Relaxed surfaces of KF5Mg12O10 (P4/mmm)

Miller indices refer to the conventional cell with roughly a = 4.2 Å, c = 16.5 Å. A slab's termination, or an adsorbate's site, needn't be the most stable one. Unless it was free, the lattice is the bulk crystal's, which may come from another functional.

A (001) slab (5 F, 1 K, 12 Mg and 10 O atoms), relaxed in r2SCAN with the first 15 atoms held:
28
Lattice="4.1466 0 0 0 4.1466 0 0 0 30.2905" pbc="T T F"
Mg 2.073 0 11.858
Mg 0 2.073 11.858
O 2.073 2.073 11.945
Mg 0 0 14.002
O 2.073 0 13.989
O 0 2.073 13.989
Mg 2.073 2.073 13.981
O 0 0 16.11
Mg 2.073 0 16.11
Mg 0 2.073 16.11
O 2.073 2.073 16.11
Mg 0 0 18.217
O 2.073 0 18.231
O 0 2.073 18.231
Mg 2.073 2.073 18.239
F 0 0 7.775
K 2.073 2.073 7.96
Mg 0 0 9.687
F 2.073 0 9.734
F 0 2.073 9.734
O 0 0 11.728
O 2.073 2.073 20.271
Mg 2.073 0 20.368
Mg 0 2.073 20.368
O 0 0 20.481
Mg 0 0 22.466
F 2.073 0 22.524
F 0 2.073 22.524

A (201) slab (25 F, 5 K, 60 Mg and 50 O atoms), relaxed in r2SCAN with the first 52 atoms held:
140
Lattice="4.1466 0 0 0 33.576 0 0 0 25.8472" pbc="T T F"
O 2.073 5.649 11.108
Mg 0 5.662 11.109
O 0 22.437 11.108
Mg 2.073 22.429 11.107
O 0 7.754 11.37
Mg 2.073 7.754 11.37
Mg 0 24.542 11.37
O 2.073 24.542 11.37
Mg 0 9.845 11.63
O 2.073 9.859 11.632
O 0 26.647 11.632
Mg 2.073 26.655 11.633
Mg 2.073 11.973 11.895
O 0 12.097 11.91
O 2.073 28.674 11.884
Mg 0 28.761 11.895
Mg 0 14.106 12.16
F 2.073 14.094 12.159
F 0 30.882 12.159
F 0 16.02 12.398
K 2.073 32.808 12.398
F 0 1.158 12.638
Mg 0 17.934 12.637
F 2.073 17.946 12.638
Mg 0 3.278 12.902
O 2.073 3.365 12.913
O 0 19.943 12.887
Mg 2.073 20.066 12.902
O 0 5.393 13.165
Mg 2.073 5.385 13.164
Mg 0 22.194 13.167
O 2.073 22.181 13.165
Mg 0 7.498 13.427
O 2.073 7.498 13.427
O 0 24.286 13.427
Mg 2.073 24.286 13.427
O 0 9.603 13.689
Mg 2.073 9.61 13.69
Mg 0 26.377 13.687
O 2.073 26.391 13.689
O 2.073 11.63 13.941
Mg 0 11.717 13.952
Mg 2.073 28.505 13.952
O 0 28.629 13.968
F 0 13.838 14.216
Mg 0 30.638 14.218
F 2.073 30.626 14.216
K 2.073 15.764 14.456
F 0 32.552 14.456
Mg 0 0.89 14.694
F 2.073 0.902 14.696
F 0 17.69 14.696
O 0 12.967 7.846
Mg 2.073 12.86 7.976
F 2.073 14.837 8.081
F 0 31.804 8.117
F 0 16.739 8.243
K 2.073 33.447 8.25
Mg 0 14.851 8.279
F 2.073 18.724 8.339
Mg 0 18.603 8.606
F 0 1.701 8.67
Mg 0 3.725 8.793
O 2.073 3.911 8.791
O 0 20.556 8.779
Mg 2.073 20.713 8.882
Mg 2.073 5.847 9.048
O 0 5.948 9.026
O 2.073 22.704 8.98
Mg 0 22.789 9.046
Mg 0 7.916 9.297
O 2.073 8.015 9.258
O 0 24.79 9.259
Mg 2.073 24.87 9.311
O 2.073 26.887 9.502
Mg 2.073 9.955 9.593
O 0 10.055 9.555
Mg 0 26.966 9.576
Mg 0 12.023 9.71
O 2.073 12.056 9.729
O 0 29.019 9.832
Mg 2.073 28.983 9.92
F 2.073 30.97 9.936
Mg 0 31.143 9.888
F 0 14.577 10.197
K 2.073 16.394 10.416
F 0 33.013 10.512
Mg 0 1.369 10.606
F 2.073 1.426 10.633
F 0 18.232 10.582
Mg 2.073 3.504 10.831
O 0 3.443 10.855
Mg 0 20.386 10.87
O 2.073 20.402 10.867
O 0 2.935 14.942
Mg 0 19.839 14.938
O 2.073 19.862 14.93
Mg 2.073 2.986 14.964
Mg 0 5.067 15.227
O 2.073 5.154 15.228
O 0 21.863 15.209
Mg 2.073 21.927 15.217
O 0 7.239 15.484
Mg 2.073 7.159 15.487
O 2.073 23.938 15.494
Mg 0 24.032 15.502
Mg 0 9.217 15.736
O 2.073 9.37 15.753
O 0 26.079 15.882
Mg 2.073 26.231 15.937
O 2.073 28.183 15.984
Mg 0 28.427 16.002
Mg 2.073 11.434 16.067
O 0 11.684 16.118
Mg 0 13.664 16.16
F 0 30.393 16.181
F 2.073 13.622 16.279
K 2.073 32.349 16.444
F 0 15.566 16.509
F 0 0.703 16.656
Mg 0 17.478 16.671
F 2.073 17.537 16.941
Mg 2.073 19.603 16.909
Mg 0 2.706 17.027
O 2.073 2.885 17.042
O 0 19.425 16.993
Mg 2.073 4.828 17.288
O 0 4.897 17.318
O 2.073 21.54 17.344
Mg 0 21.61 17.277
Mg 0 6.887 17.546
O 2.073 6.967 17.598
O 0 23.567 17.59
Mg 2.073 23.637 17.557
O 0 8.998 17.812
Mg 2.073 8.971 17.799
Mg 0 25.56 17.864
O 2.073 25.575 17.963
Mg 0 10.933 18.072
O 2.073 11.035 18.115
